Relaxed crystal structures

Ti3Au2C2 (P-3m1), relaxed in r2SCAN:
{"group": "P-3m1", "cell": {"a": 3.078, "c": 11.47}, "sites": [["Ti", "1a", 0, 0, 0], ["C", "2d", "1/3", "2/3", 0.1123], ["Ti", "2d", "2/3", "1/3", 0.2057], ["Au", "2d", "1/3", "2/3", 0.3963]]}

Ti4Au4C3 (R-3m), relaxed in r2SCAN:
{"group": "R-3m", "cell": {"a": 3.075, "c": 55.006}, "sites": [["C", "3a", 0, 0, 0], ["Ti", "6c", 0, 0, 0.3552], ["C", "6c", 0, 0, 0.287], ["Ti", "6c", 0, 0, 0.0657], ["Au", "6c", 0, 0, 0.4379], ["Au", "6c", 0, 0, 0.187]]}

Ti3C2S2 (R-3m), relaxed in r2SCAN:
{"group": "R-3m", "cell": {"a": 3.16, "c": 33.231}, "sites": [["Ti", "3a", 0, 0, 0], ["C", "6c", 0, 0, 0.2959], ["Ti", "6c", 0, 0, 0.407], ["S", "6c", 0, 0, 0.1199]]}

Ti4Ag4C3 (R-3m), relaxed in r2SCAN:
{"group": "R-3m", "cell": {"a": 3.058, "c": 56.001}, "sites": [["C", "3a", 0, 0, 0], ["Ti", "6c", 0, 0, 0.3548], ["C", "6c", 0, 0, 0.2877], ["Ti", "6c", 0, 0, 0.0644], ["Ag", "6c", 0, 0, 0.439], ["Ag", "6c", 0, 0, 0.1868]]}

Ti5Au4C4 (R-3m), relaxed in r2SCAN:
{"group": "R-3m", "cell": {"a": 3.076, "c": 62.401}, "sites": [["Ti", "3a", 0, 0, 0], ["C", "6c", 0, 0, 0.3133], ["Ti", "6c", 0, 0, 0.3723], ["C", "6c", 0, 0, 0.0607], ["Ti", "6c", 0, 0, 0.2555], ["Au", "6c", 0, 0, 0.4453], ["Au", "6c", 0, 0, 0.1488]]}

Ti4Au4C3 (P-6m2), relaxed in r2SCAN:
{"group": "P-6m2", "cell": {"a": 3.067, "c": 36.838}, "sites": [["Au", "1a", 0, 0, 0], ["Ti", "2h", "1/3", "2/3", 0.0613], ["C", "2i", "2/3", "1/3", 0.0904], ["Ti", "2g", 0, 0, 0.127], ["C", "2h", "1/3", "2/3", 0.1597], ["Ti", "2i", "2/3", "1/3", 0.1923], ["C", "2g", 0, 0, 0.2289], ["Ti", "2h", "1/3", "2/3", 0.2579], ["Au", "2i", "2/3", "1/3", 0.3162], ["Au", "2g", 0, 0, 0.3788], ["Au", "2h", "1/3", "2/3", 0.4393], ["Au", "1f", "2/3", "1/3", 0.5]]}

Ti4Au4C3 (R-3m), relaxed in r2SCAN:
{"group": "R-3m", "cell": {"a": 3.08, "c": 109.582}, "sites": [["Au", "3a", 0, 0, 0], ["Au", "6c", 0, 0, 0.3125], ["Ti", "6c", 0, 0, 0.3736], ["C", "6c", 0, 0, 0.05], ["Ti", "6c", 0, 0, 0.2711], ["C", "6c", 0, 0, 0.4065], ["Ti", "6c", 0, 0, 0.0842], ["C", "6c", 0, 0, 0.2369], ["Ti", "6c", 0, 0, 0.4395], ["Au", "6c", 0, 0, 0.1257], ["Au", "6c", 0, 0, 0.1868], ["Au", "3b", 0, 0, 0.5]]}
